Relaxed structures: Fm-3m Ac(100) on P-3m1 MgBe2N2(10-11)

4 cells of Ac(100) on 4 of MgBe2N2(10-11), with [001] along [1-210]; the film is strained by +3.8% and +0.0% in the plane and −4.3% along its normal. The learned potential PET-MAD placed the film on the substrate, for up to three pairs of terminations. DFT then relaxed up to 6 Å on each side of the interface, with the rest of the substrate held and the rest of the film rigid, and the same atoms of each slab alone.

The interface (Ac20Be56Mg28N56), relaxed in r2SCAN+rVV10:
160
Lattice="-5.8744 0 0 0 -11.3149 0 0 0 40.32" pbc="T T F"
Be -2.939 -9.276 6.516
Be -0.002 -9.276 6.516
Be -4.407 -3.618 6.516
Be -1.47 -3.618 6.516
N -4.407 -8.495 6.808
N -1.469 -8.495 6.808
N -2.938 -2.837 6.808
N -0.001 -2.837 6.808
Mg -2.937 -6.801 6.887
Mg 0 -6.801 6.887
Mg -4.406 -1.143 6.887
Mg -1.469 -1.143 6.887
N -2.938 -10.852 7.118
N -0.001 -10.852 7.118
N -4.407 -5.194 7.118
N -1.47 -5.194 7.118
Be -4.407 -10.118 7.664
Be -1.47 -10.118 7.664
Be -2.938 -4.461 7.664
Be -0.001 -4.461 7.664
Be -4.406 -8.151 8.558
Be -1.469 -8.151 8.558
Be -2.937 -2.494 8.558
Be 0 -2.494 8.558
N -2.938 -7.353 9.095
N -0.001 -7.353 9.095
N -4.406 -1.696 9.095
N -1.469 -1.696 9.095
Mg -4.406 -5.721 9.231
Mg -1.469 -5.721 9.231
Mg -2.937 -0.064 9.231
Mg 0 -0.064 9.231
N -4.406 -9.738 9.38
N -1.469 -9.738 9.38
N -2.937 -4.08 9.38
N 0 -4.08 9.38
Be -2.938 -8.934 9.901
Be 0 -8.934 9.901
Be -4.406 -3.276 9.901
Be -1.469 -3.276 9.901
Be -2.937 -7.013 10.821
Be 0 -7.013 10.821
Be -4.406 -1.355 10.821
Be -1.469 -1.355 10.821
N -4.406 -6.204 11.363
N -1.469 -6.204 11.363
N -2.937 -0.546 11.363
N 0 -0.546 11.363
Mg -4.406 -10.232 11.492
Mg -1.469 -10.232 11.492
Mg -2.937 -4.575 11.492
Mg 0 -4.575 11.492
N -2.937 -8.604 11.621
N 0 -8.604 11.621
N -4.406 -2.946 11.621
N -1.469 -2.946 11.621
Be -4.406 -7.794 12.163
Be -1.469 -7.794 12.163
Be -2.937 -2.136 12.163
Be 0 -2.136 12.163
Be -4.406 -5.869 13.093
Be -1.469 -5.869 13.093
Be -2.937 -0.212 13.093
Be 0 -0.212 13.093
N -4.406 -10.717 13.635
N -1.469 -10.717 13.635
N -2.937 -5.06 13.635
N 0 -5.06 13.635
Mg -2.937 -9.088 13.764
Mg 0 -9.088 13.764
Mg -4.406 -3.431 13.764
Mg -1.469 -3.431 13.764
N -4.406 -7.46 13.893
N -1.469 -7.46 13.893
N -2.937 -1.802 13.893
N 0 -1.802 13.893
Be -2.937 -6.65 14.435
Be 0 -6.65 14.435
Be -4.406 -0.993 14.435
Be -1.469 -0.993 14.435
Be -4.406 -10.383 15.365
Be -1.469 -10.383 15.365
Be -2.937 -4.726 15.365
Be 0 -4.726 15.365
N -2.937 -9.574 15.907
N 0 -9.574 15.907
N -4.406 -3.916 15.907
N -1.469 -3.916 15.907
Mg -4.406 -7.945 16.036
Mg -1.469 -7.945 16.036
Mg -2.937 -2.287 16.036
Mg 0 -2.287 16.036
N -2.937 -6.316 16.166
N 0 -6.316 16.166
N -4.406 -0.659 16.166
N -1.469 -0.659 16.166
Be -2.937 -11.164 16.707
Be 0 -11.164 16.707
Be -4.406 -5.507 16.707
Be -1.469 -5.507 16.707
Be -5.872 -9.244 17.638
Be -2.932 -9.242 17.637
Be -4.411 -3.584 17.637
Be -1.471 -3.586 17.637
N -4.407 -8.445 18.182
N -1.459 -8.436 18.157
N -2.935 -2.787 18.181
N -0.01 -2.778 18.157
Mg -2.933 -6.796 18.306
Mg 0 -6.795 18.305
Mg -4.41 -1.138 18.306
Mg -1.469 -1.137 18.305
N -5.87 -10.828 18.447
N -2.934 -10.829 18.442
N -4.409 -5.172 18.442
N -1.473 -5.17 18.447
Be -4.395 -10.035 18.978
Be -1.466 -10.029 18.973
Be -2.948 -4.378 18.978
Be -0.002 -4.371 18.973
Be -4.4 -8.061 19.898
Be -1.455 -8.066 19.872
Be -2.943 -2.403 19.897
Be -0.014 -2.409 19.872
N -2.924 -7.316 20.402
N -4.418 -1.658 20.401
N -0.002 -7.331 20.479
N -1.467 -1.674 20.48
N -1.467 -9.67 20.697
Mg -4.423 -5.735 20.678
Mg -1.479 -5.703 20.678
N -0.002 -4.013 20.698
Mg -2.92 -0.078 20.68
Mg -5.864 -0.046 20.678
N -4.38 -9.687 20.771
N -2.963 -4.029 20.771
Be -2.91 -8.874 21.023
Be -4.433 -3.216 21.021
Be -5.871 -8.929 21.07
Be -1.472 -3.272 21.07
Ac -0.768 -7.346 23.771
Ac -0.724 -1.684 23.774
Ac -3.859 -10.133 23.873
Ac -3.507 -4.476 23.87
Ac -0.792 -10.161 26.484
Ac -3.692 -7.338 26.468
Ac -0.699 -4.501 26.48
Ac -3.671 -1.683 26.468
Ac -3.681 -10.173 29.194
Ac -0.744 -7.345 29.194
Ac -3.681 -4.516 29.194
Ac -0.744 -1.687 29.194
Ac -0.751 -10.167 31.815
Ac -3.689 -7.339 31.815
Ac -0.751 -4.51 31.815
Ac -3.689 -1.681 31.815
Ac -3.698 -10.162 34.386
Ac -0.76 -7.333 34.386
Ac -3.698 -4.505 34.386
Ac -0.76 -1.676 34.386

The strained slab of Fm-3m Ac(100) alone (Ac20), relaxed in r2SCAN+rVV10:
20
Lattice="-5.8744 0 0 0 -11.3149 0 0 0 24" pbc="T T F"
Ac -3.681 -10.181 6.717
Ac -0.744 -7.353 6.717
Ac -3.682 -4.523 6.717
Ac -0.744 -1.695 6.718
Ac -0.743 -10.182 9.324
Ac -3.68 -7.353 9.323
Ac -0.743 -4.525 9.323
Ac -3.68 -1.696 9.324
Ac -3.677 -10.184 11.987
Ac -0.74 -7.355 11.987
Ac -3.677 -4.526 11.987
Ac -0.74 -1.698 11.987
Ac -0.748 -10.178 14.609
Ac -3.685 -7.349 14.609
Ac -0.748 -4.52 14.609
Ac -3.685 -1.692 14.609
Ac -3.694 -10.173 17.179
Ac -0.756 -7.344 17.179
Ac -3.694 -4.515 17.179
Ac -0.756 -1.686 17.179
